Relaxed structures: Fm-3m Cu(110) on Pm-3m NiAl(110)

4 cells of Cu(110) on 3 of NiAl(110), with [1-10] along [1-11]; the film is strained by −2.0% and −2.0% in the plane and +2.0% along its normal. The learned potential PET-MAD placed the film on the substrate, for up to three pairs of terminations. DFT then relaxed up to 6 Å on each side of the interface, with the rest of the substrate held and the rest of the film rigid, and the same atoms of each slab alone.

The interface (Al18Cu40Ni18), relaxed in r2SCAN+rVV10:
76
Lattice="2.8572 4.0408 0 -5.7145 4.0408 0 0 0 38.4" pbc="T T F"
Al -4.286 4.044 7.505
Al -1.429 4.044 7.505
Al 1.428 4.044 7.505
Ni -2.857 2.023 7.643
Ni 0 2.023 7.643
Ni -2.857 6.063 7.643
Al -1.429 2.02 9.565
Al 1.428 2.02 9.565
Ni -2.858 4.04 9.62
Ni -0.001 4.04 9.62
Ni 2.856 4.04 9.62
Al -1.429 6.061 9.565
Ni -2.857 2.02 11.588
Ni 0 2.02 11.588
Al -4.286 4.041 11.597
Al -1.429 4.041 11.597
Al 1.428 4.041 11.597
Ni -2.857 6.061 11.588
Ni 0.008 0.013 13.628
Al -1.439 2.013 13.625
Ni -2.857 4.041 13.61
Ni -0.009 4.027 13.628
Al -4.277 6.069 13.625
Al -1.429 6.061 13.611
Ni -0.001 2.021 15.646
Al -1.466 4.024 15.637
Al 1.427 4.041 15.631
Al -4.25 4.059 15.636
Ni -2.811 6.078 15.65
Ni -0.047 6.046 15.651
Ni -0.077 3.992 17.549
Ni -5.639 4.09 17.547
Al -1.448 1.932 17.625
Al 1.446 2.11 17.623
Ni -2.859 4.041 17.659
Al -1.43 6.062 17.779
Cu -1.434 3.226 19.62
Cu -4.289 4.86 19.62
Cu 0.044 5.171 19.639
Cu -2.91 6.956 19.638
Cu -0.711 1.02 20.823
Cu 0.702 3.024 20.823
Cu -3.571 3.014 20.936
Cu -2.154 5.072 20.936
Cu -1.423 3.017 22.154
Cu 0.012 5.028 22.162
Cu -4.303 5.067 22.154
Cu -2.88 7.097 22.163
Cu -0.72 1.014 23.435
Cu -3.577 3.031 23.44
Cu 0.708 3.029 23.435
Cu -2.149 5.052 23.44
Cu -1.435 3.029 24.735
Cu -4.292 5.054 24.735
Cu -0.005 5.052 24.736
Cu -2.865 7.071 24.736
Cu -0.721 1.011 26.025
Cu -3.578 3.031 26.025
Cu 0.708 3.031 26.025
Cu -2.149 5.051 26.025
Cu -1.435 3.031 27.285
Cu -4.292 5.052 27.285
Cu -0.007 5.052 27.285
Cu -2.864 7.072 27.285
Cu -0.719 1.014 28.547
Cu -3.577 3.034 28.547
Cu 0.709 3.034 28.547
Cu -2.148 5.054 28.547
Cu -1.435 3.032 29.851
Cu -4.293 5.052 29.851
Cu -0.007 5.052 29.851
Cu -2.864 7.072 29.851
Cu -0.722 1.011 31.028
Cu -3.58 3.031 31.028
Cu 0.706 3.031 31.028
Cu -2.151 5.052 31.028

The strained slab of Fm-3m Cu(110) alone (Cu40), relaxed in r2SCAN+rVV10:
40
Lattice="2.8572 4.0408 0 -5.7145 4.0408 0 0 0 25.6" pbc="T T F"
Cu -1.438 3.03 7.082
Cu -4.296 5.051 7.082
Cu -0.01 5.051 7.082
Cu -2.867 7.071 7.082
Cu -0.724 1.01 8.265
Cu -3.581 3.03 8.265
Cu 0.705 3.03 8.265
Cu -2.153 5.051 8.265
Cu -1.438 3.03 9.574
Cu -4.295 5.051 9.574
Cu -0.01 5.051 9.574
Cu -2.867 7.071 9.574
Cu -0.724 1.01 10.846
Cu -3.581 3.03 10.846
Cu 0.705 3.03 10.846
Cu -2.152 5.051 10.846
Cu -1.438 3.03 12.15
Cu -4.295 5.051 12.15
Cu -0.009 5.051 12.15
Cu -2.867 7.071 12.15
Cu -0.724 1.01 13.435
Cu -3.581 3.03 13.435
Cu 0.705 3.03 13.435
Cu -2.152 5.051 13.435
Cu -1.438 3.03 14.695
Cu -4.295 5.051 14.695
Cu -0.01 5.051 14.695
Cu -2.867 7.071 14.695
Cu -0.722 1.013 15.956
Cu -3.58 3.033 15.956
Cu 0.706 3.033 15.956
Cu -2.151 5.053 15.956
Cu -1.438 3.031 17.261
Cu -4.296 5.051 17.261
Cu -0.01 5.051 17.261
Cu -2.867 7.072 17.261
Cu -0.725 1.01 18.438
Cu -3.583 3.03 18.438
Cu 0.703 3.03 18.438
Cu -2.154 5.051 18.438
